Relaxed structures from a DFT study of Hf on Ge's site in Ge4Se3S (P-1)

They can include metastable forms and reference structures, such as a clean host or a free molecule. Learned potentials proposed many of the starting structures, and made any amorphous part.

A periodic cell (31 Ge, 1 Hf, 8 S and 24 Se atoms, charge +1, net moment 1 μB), relaxed in DD-RSH-CAM:
64
Lattice="-11.7588 0.0165 -0.0215 3.5389 -2.9523 -10.8487 -3.7098 -11.5476 0.0072" pbc="T T T"
Ge -11.836 -13.261 -9.558
Ge -5.917 -13.394 -9.472
Ge -1.049 -7.726 -9.456
Ge -6.992 -7.514 -9.534
Ge -9.429 -10.474 -9.443
Ge 1.354 -4.782 -9.421
Ge -4.572 -4.726 -9.395
Ge -3.451 -10.585 -9.307
Se -2.544 -13.785 -9.216
Se -8.419 -13.741 -9.189
Se -3.548 -8.069 -9.15
Se -9.479 -7.94 -9.233
Se -1.156 -5.18 -9.169
Se -6 -10.864 -9.129
Se -7.09 -4.979 -9.131
Se -0.179 -10.784 -8.982
S -8.991 -10.818 -7.044
Se -6.563 -7.902 -7.014
S -9.99 -5.08 -7.046
S -4.103 -5.138 -7.04
Se -1.805 -2.25 -6.987
Se -7.712 -1.914 -7.013
S -3.009 -11.043 -6.895
Se -0.57 -8.056 -6.901
Ge -8.875 -13.211 -6.696
Ge -6.578 -10.426 -6.657
Ge -9.844 -7.496 -6.699
Ge -4.051 -7.531 -6.682
Ge -1.741 -4.765 -6.697
Ge 0.727 -1.897 -6.693
Ge -7.681 -4.573 -6.613
Hf -12.382 -10.638 -6.291
Ge -1.883 -6.982 -4.376
Ge -4.286 -9.899 -4.329
Ge -7.945 -6.901 -4.18
Ge 0.448 -3.935 -4.162
Ge -12.552 -12.631 -4.081
Ge -10.258 -9.87 -4.12
S -1.848 -9.484 -4.065
Ge -5.447 -3.963 -4.102
Ge -3.107 -1.213 -4.145
S -7.941 -9.345 -3.873
Se -11.183 -6.483 -3.871
Se -5.42 -6.514 -3.87
S -8.91 -3.454 -3.877
Se -4.275 -12.388 -3.838
S -3.057 -3.608 -3.804
Se -10.07 -12.352 -3.679
Se -4.834 -9.425 -1.804
Se -2.436 -6.556 -1.774
Se -10.784 -9.356 -1.715
Se -8.365 -6.417 -1.669
Se -11.825 -3.614 -1.667
Se -9.42 -0.666 -1.686
Ge -13.29 -9.692 -1.598
Se -5.931 -3.653 -1.579
Se -3.473 -0.71 -1.614
Ge -7.347 -9.724 -1.477
Ge -4.92 -6.905 -1.403
Ge -10.863 -6.805 -1.359
Ge -2.59 -4.036 -1.442
Ge -8.468 -3.888 -1.448
Ge -0.185 -1.091 -1.326
Ge -5.941 -1.14 -1.156

A periodic cell (31 Ge, 1 Hf, 8 S and 24 Se atoms, net moment 2 μB), relaxed in DD-RSH-CAM:
64
Lattice="-11.7588 0.0165 -0.0215 3.5389 -2.9523 -10.8487 -3.7098 -11.5476 0.0072" pbc="T T T"
Ge -5.914 -13.421 -9.511
Ge -11.833 -13.236 -9.523
Ge -6.981 -7.557 -9.52
Ge -3.416 -10.621 -9.359
Ge -9.396 -10.501 -9.421
Ge -1.03 -7.739 -9.434
Ge 1.359 -4.774 -9.418
Ge -4.569 -4.749 -9.41
Se -8.423 -13.765 -9.208
Se -2.55 -13.776 -9.206
Se -5.961 -10.891 -9.2
Se -3.53 -8.086 -9.18
Se -9.462 -7.964 -9.196
Se -1.149 -5.181 -9.177
Se -7.082 -5.019 -9.134
Se -0.139 -10.774 -8.899
S -8.856 -10.861 -7.055
S -4.093 -5.163 -7.056
Se -6.525 -7.947 -7.016
S -9.98 -5.08 -7.045
Se -1.821 -2.252 -7.018
Se -7.703 -1.933 -6.991
S -3.087 -11.02 -6.934
Se -0.598 -8.01 -6.866
Ge -8.838 -13.243 -6.705
Ge -6.465 -10.494 -6.699
Ge -4.014 -7.561 -6.712
Ge -9.849 -7.49 -6.662
Ge -1.734 -4.762 -6.706
Ge 0.709 -1.86 -6.694
Ge -7.663 -4.583 -6.616
Hf -12.492 -10.588 -6.212
Ge -1.925 -6.971 -4.351
Ge -10.298 -9.907 -4.222
Ge -4.457 -9.814 -4.22
Ge -7.914 -6.952 -4.186
Ge 0.449 -3.915 -4.16
Ge -12.532 -12.584 -4.085
S -1.955 -9.46 -4.055
Ge -5.436 -3.97 -4.101
Ge -3.126 -1.178 -4.131
S -7.859 -9.363 -3.87
Se -11.205 -6.465 -3.885
S -8.917 -3.443 -3.87
Se -4.312 -12.33 -3.835
Se -5.393 -6.523 -3.847
S -3.055 -3.588 -3.801
Se -10.051 -12.377 -3.711
Se -10.791 -9.375 -1.797
Se -4.852 -9.402 -1.696
Se -2.439 -6.541 -1.747
Se -8.357 -6.429 -1.674
Se -11.825 -3.594 -1.662
Se -9.424 -0.645 -1.693
Ge -13.305 -9.668 -1.614
Se -5.936 -3.651 -1.587
Se -3.486 -0.69 -1.605
Ge -7.408 -9.687 -1.488
Ge -8.478 -3.894 -1.465
Ge -4.926 -6.872 -1.362
Ge -10.85 -6.836 -1.382
Ge -2.587 -4.015 -1.442
Ge -0.19 -1.072 -1.333
Ge -5.952 -1.129 -1.183

A periodic cell (31 Ge, 1 Hf, 8 S and 24 Se atoms), relaxed in DD-RSH-CAM:
64
Lattice="-11.7588 0.0165 -0.0215 3.5389 -2.9523 -10.8487 -3.7098 -11.5476 0.0072" pbc="T T T"
Ge -6.976 -7.527 -9.555
Ge -5.91 -13.41 -9.488
Ge -11.824 -13.24 -9.501
Ge -1.043 -7.716 -9.475
Ge -9.436 -10.481 -9.441
Ge 1.358 -4.768 -9.412
Ge -4.571 -4.727 -9.407
Ge -3.449 -10.583 -9.327
Se -2.542 -13.774 -9.199
Se -8.416 -13.746 -9.18
Se -5.988 -10.865 -9.153
Se -9.465 -7.948 -9.233
Se -1.153 -5.172 -9.154
Se -7.086 -4.99 -9.15
Se -3.54 -8.069 -9.137
Se -0.189 -10.754 -8.974
Se -11.423 -13.417 -6.951
S -8.959 -10.811 -7.044
Se -6.561 -7.919 -7.023
S -9.988 -5.055 -7.035
S -4.11 -5.139 -7.037
Se -1.83 -2.258 -6.995
S -3.025 -11.033 -6.898
Se -0.567 -8.026 -6.904
Ge -8.867 -13.19 -6.669
Ge -6.549 -10.449 -6.664
Ge -9.839 -7.478 -6.688
Ge -4.058 -7.528 -6.673
Ge -1.752 -4.764 -6.676
Ge 0.712 -1.895 -6.674
Ge -7.674 -4.57 -6.618
Hf -12.421 -10.579 -6.271
Ge -1.9 -6.98 -4.368
Ge -4.304 -9.884 -4.319
Ge -10.292 -9.914 -4.196
Ge -7.955 -6.93 -4.207
Ge -11.281 -3.918 -4.19
Ge -12.515 -12.593 -4.107
S -1.864 -9.473 -4.062
Ge -5.459 -3.961 -4.1
Ge -3.108 -1.198 -4.139
S -7.945 -9.392 -3.913
Se -11.191 -6.487 -3.873
Se -5.422 -6.513 -3.875
S -8.887 -3.462 -3.882
Se -4.271 -12.382 -3.84
S -3.064 -3.604 -3.805
Se -10.054 -12.371 -3.646
Se -10.798 -9.377 -1.762
Se -4.833 -9.445 -1.795
Se -2.447 -6.544 -1.772
Se -8.378 -6.436 -1.68
Se -11.815 -3.616 -1.672
Se -9.419 -0.654 -1.694
Ge -13.286 -9.691 -1.553
Se -5.921 -3.69 -1.566
Se -3.467 -0.714 -1.596
Ge -7.357 -9.731 -1.514
Ge -8.465 -3.908 -1.457
Ge -4.934 -6.913 -1.41
Ge -10.872 -6.833 -1.359
Ge -2.589 -4.02 -1.441
Ge -0.175 -1.092 -1.326
Ge -5.936 -1.165 -1.129

A periodic cell (32 Ge, 8 S and 24 Se atoms), relaxed in HSE06:
64
Lattice="-11.7588 0.0165 -0.0215 3.5389 -2.9523 -10.8487 -3.7098 -11.5476 0.0072" pbc="T T T"
Ge -11.751 -13.422 -9.542
Ge -5.875 -13.431 -9.535
Ge -9.311 -10.564 -9.453
Ge -1.078 -7.657 -9.532
Ge -6.962 -7.65 -9.54
Ge -4.527 -4.791 -9.456
Ge -3.436 -10.57 -9.446
Ge 1.355 -4.798 -9.445
Se -8.37 -13.808 -9.233
Se -2.487 -13.814 -9.212
Se -5.955 -10.907 -9.232
Se -0.072 -10.91 -9.214
Se -9.455 -8.035 -9.236
Se -3.57 -8.041 -9.228
Se -7.044 -5.125 -9.234
Se -1.164 -5.134 -9.228
S -8.853 -10.922 -7.084
S -2.982 -10.926 -7.081
S -4.07 -5.154 -7.09
S -9.95 -5.138 -7.097
Se -6.526 -7.988 -7.038
Se -0.653 -7.994 -7.027
Se -7.622 -2.209 -7.045
Se -1.741 -2.212 -7.042
Ge -8.808 -13.329 -6.738
Ge -2.936 -13.331 -6.723
Ge -6.473 -10.529 -6.749
Ge -0.606 -10.536 -6.732
Ge -4.012 -7.558 -6.736
Ge -9.896 -7.545 -6.744
Ge -1.693 -4.753 -6.747
Ge -7.572 -4.749 -6.75
Ge -10.201 -9.755 -4.161
Ge -7.876 -6.962 -4.166
Ge -11.315 -3.966 -4.156
Ge -8.983 -1.169 -4.164
Ge -4.371 -9.732 -4.114
Ge -2.025 -6.942 -4.14
Ge -5.426 -3.975 -4.141
Ge -3.119 -1.161 -4.142
Se -11.259 -6.503 -3.861
Se -10.173 -12.293 -3.845
Se -4.312 -12.277 -3.838
S -7.822 -9.37 -3.797
S -1.987 -9.346 -3.794
Se -5.368 -6.519 -3.839
S -8.935 -3.574 -3.806
S -3.055 -3.568 -3.79
Se -10.751 -9.368 -1.679
Se -8.328 -6.466 -1.676
Se -11.838 -3.58 -1.672
Se -5.959 -3.602 -1.661
Se -9.436 -0.678 -1.674
Se -4.874 -9.373 -1.629
Se -2.451 -6.458 -1.645
Se -3.556 -0.697 -1.647
Ge -13.273 -9.695 -1.46
Ge -7.396 -9.708 -1.419
Ge -10.823 -6.846 -1.361
Ge -8.477 -3.938 -1.438
Ge -2.593 -3.932 -1.425
Ge -4.943 -6.845 -1.333
Ge -6.053 -1.076 -1.345
Ge -0.171 -1.069 -1.348

A periodic cell (31 Ge, 1 Hf, 8 S and 24 Se atoms), relaxed in DD-RSH-CAM:
64
Lattice="-11.7588 0.0165 -0.0215 3.5389 -2.9523 -10.8487 -3.7098 -11.5476 0.0072" pbc="T T T"
Ge -7.007 -7.587 -9.554
Ge -5.89 -13.427 -9.518
Ge -1.085 -7.668 -9.506
Ge -11.814 -13.258 -9.444
Ge -3.482 -10.57 -9.398
Ge -9.439 -10.508 -9.351
Ge -4.539 -4.794 -9.437
Ge 1.382 -4.764 -9.414
Se -8.392 -13.805 -9.251
Se -2.519 -13.777 -9.152
Se -6.016 -10.891 -9.222
Se -9.488 -7.985 -9.157
Se -3.579 -8.047 -9.189
Se -7.053 -5.058 -9.171
Se -1.153 -5.121 -9.216
Se -0.172 -10.793 -8.781
S -4.084 -5.149 -7.07
S -8.858 -10.921 -7.025
Se -6.548 -7.964 -7.043
S -9.942 -5.074 -7.048
Se -1.814 -2.23 -7.021
Se -7.626 -2.121 -6.97
S -3.191 -10.999 -6.95
Se -0.641 -7.829 -6.923
Ge -8.784 -13.333 -6.732
Ge -6.488 -10.513 -6.716
Ge -4.047 -7.543 -6.695
Ge -1.714 -4.754 -6.718
Ge -9.85 -7.465 -6.599
Ge -7.586 -4.667 -6.626
Ge 0.69 -1.864 -6.625
Hf -0.973 -10.289 -6.2
Ge -10.486 -10.055 -4.37
Ge -12.458 -12.399 -4.264
Ge -2.02 -6.841 -4.184
Ge -11.221 -3.953 -4.161
Ge -4.625 -9.686 -4.108
Ge -7.817 -7.088 -4.136
Ge -5.414 -3.985 -4.106
Ge -3.116 -1.163 -4.107
S -2.071 -9.293 -3.987
Se -11.253 -6.502 -3.877
S -8.895 -3.653 -3.87
Se -10.029 -12.428 -3.835
Se -4.34 -12.239 -3.837
S -7.55 -9.432 -3.827
Se -5.324 -6.521 -3.823
S -3.034 -3.583 -3.783
Se -10.774 -9.467 -1.89
Se -9.39 -0.628 -1.808
Se -11.822 -3.561 -1.664
Ge -13.268 -9.681 -1.554
Se -4.779 -9.371 -1.566
Se -8.313 -6.564 -1.647
Se -2.423 -6.471 -1.649
Ge -8.526 -3.992 -1.556
Se -5.962 -3.648 -1.62
Se -3.496 -0.713 -1.602
Ge -7.346 -9.681 -1.489
Ge -10.807 -6.955 -1.412
Ge -2.579 -3.921 -1.425
Ge -0.135 -1.046 -1.372
Ge -4.915 -6.835 -1.329
Ge -5.983 -1.118 -1.261
